Relaxed structures: I4/mcm CoSn2(101) on P63/mmc V2AlC(0001)

2 cells of CoSn2(101) on 7 of V2AlC(0001), with [1-1-1] along [1-100]; the film is strained by +0.7% and −4.4% in the plane and +2.3% along its normal. The learned potential PET-MAD placed the film on the substrate, for up to three pairs of terminations. DFT then relaxed up to 6 Å on each side of the interface, with the rest of the substrate held and the rest of the film rigid, and the same atoms of each slab alone.

The interface (14 Al, 14 C, 12 Co, 24 Sn and 28 V atoms), relaxed in r2SCAN+rVV10:
92
Lattice="0 4.9878 0 -10.0791 -2.4939 0 0 0 38.4" pbc="T T F"
Al -10.078 -0.827 7.159
Al -7.198 -0.827 7.159
Al -4.318 -0.827 7.159
Al -8.638 1.667 7.159
Al -5.758 1.667 7.159
Al -2.878 1.667 7.159
Al -1.438 4.161 7.159
V -8.639 -1.661 9.363
V -7.199 0.833 9.363
V -4.319 0.833 9.363
V -1.439 0.833 9.363
V -5.759 3.327 9.363
V -2.879 3.327 9.363
V 0.001 3.327 9.363
C -8.639 0.004 10.487
C -5.759 0.003 10.487
C -2.88 0.004 10.487
C 0 0.004 10.487
C -7.199 2.497 10.487
C -4.319 2.497 10.487
C -1.44 2.497 10.487
V -7.199 -0.829 11.619
V -4.319 -0.829 11.619
V -8.639 1.665 11.619
V -5.759 1.665 11.619
V -2.879 1.665 11.619
V 0 1.665 11.619
V -1.44 4.159 11.619
Al -8.639 -1.663 13.767
Al -7.199 0.831 13.767
Al -4.32 0.831 13.767
Al -1.44 0.831 13.767
Al -5.76 3.325 13.767
Al -2.88 3.325 13.767
Al 0 3.325 13.767
V -10.058 -0.86 15.942
V -4.328 -0.807 15.889
V -5.792 1.681 15.915
V -2.864 1.668 15.88
V -1.431 4.15 15.92
V -7.205 -0.838 15.96
V -8.629 1.647 15.968
C -5.747 0.02 17.042
C -2.878 0.013 17.01
C -4.319 2.543 16.965
C -1.471 2.46 17.025
C -8.629 -0.009 17.119
C -7.187 2.493 17.112
C -0.003 4.955 17.099
V -4.312 0.922 18.035
V -0.071 3.246 18.133
V -2.918 3.341 18.124
V -8.661 -1.679 18.224
V -7.153 0.828 18.21
V -1.446 0.83 18.172
V -5.708 3.343 18.18
Sn -3.962 -0.195 20.298
Sn -8.99 1.423 20.325
Co -4.781 2.313 20.283
Co -9.75 -1.114 20.454
Sn -7.059 -1.215 20.566
Sn -2.007 2.416 20.554
Sn -1.258 -0.072 22.146
Sn -6.29 1.199 22.127
Co -3.587 1.107 22.542
Co -8.571 2.478 22.574
Sn -9.278 -0.065 22.909
Sn -4.227 3.576 22.947
Sn -6.867 -1.386 24.27
Sn -1.823 2.336 24.274
Co -2.486 -0.151 24.644
Co -7.537 1.102 24.622
Sn -4.856 1.071 24.944
Sn -9.895 2.337 24.948
Sn -9.13 -0.222 26.391
Sn -4.091 3.519 26.391
Co -6.464 -0.203 26.689
Co -1.424 3.538 26.689
Sn -2.087 1.033 27.089
Sn -7.127 2.28 27.089
Sn -4.719 0.979 28.419
Sn -9.758 2.226 28.419
Co -0.321 2.243 28.711
Co -5.361 3.49 28.711
Sn -7.639 -0.259 29.199
Sn -2.6 3.482 29.199
Co -9.371 -1.649 30.668
Sn -1.848 1.048 30.74
Co -4.332 2.092 30.668
Sn -6.888 2.295 30.74
Sn -4.585 -0.401 31.259
Sn -9.624 0.846 31.259

The strained slab of I4/mcm CoSn2(101) alone (12 Co and 24 Sn atoms), relaxed in r2SCAN+rVV10:
36
Lattice="0 4.9878 0 -10.0791 -2.4939 0 0 0 25.6" pbc="T T F"
Sn -4.322 0.067 7.209
Sn -9.362 1.314 7.21
Sn -7.107 -1.374 7.747
Sn -2.067 2.367 7.747
Co -9.671 -1.182 7.775
Co -4.632 2.559 7.775
Sn -1.282 -0.08 9.248
Sn -6.322 1.167 9.248
Co -3.562 1.154 9.755
Co -8.601 2.401 9.755
Sn -9.252 -0.081 10.021
Sn -4.213 3.66 10.02
Sn -6.852 -1.398 11.387
Sn -1.812 2.343 11.387
Co -2.489 -0.15 11.775
Co -7.53 1.097 11.776
Sn -4.864 1.088 12.063
Sn -9.903 2.335 12.063
Sn -9.125 -0.223 13.521
Sn -4.086 3.518 13.521
Co -6.459 -0.203 13.819
Co -1.419 3.538 13.819
Sn -2.082 1.032 14.219
Sn -7.122 2.279 14.219
Sn -4.714 0.979 15.549
Sn -9.754 2.225 15.549
Co -0.316 2.242 15.841
Co -5.356 3.489 15.841
Sn -7.634 -0.26 16.329
Sn -2.595 3.481 16.329
Co -9.366 -1.649 17.798
Co -4.327 2.091 17.798
Sn -1.843 1.047 17.87
Sn -6.883 2.294 17.87
Sn -4.58 -0.402 18.389
Sn -9.619 0.845 18.389
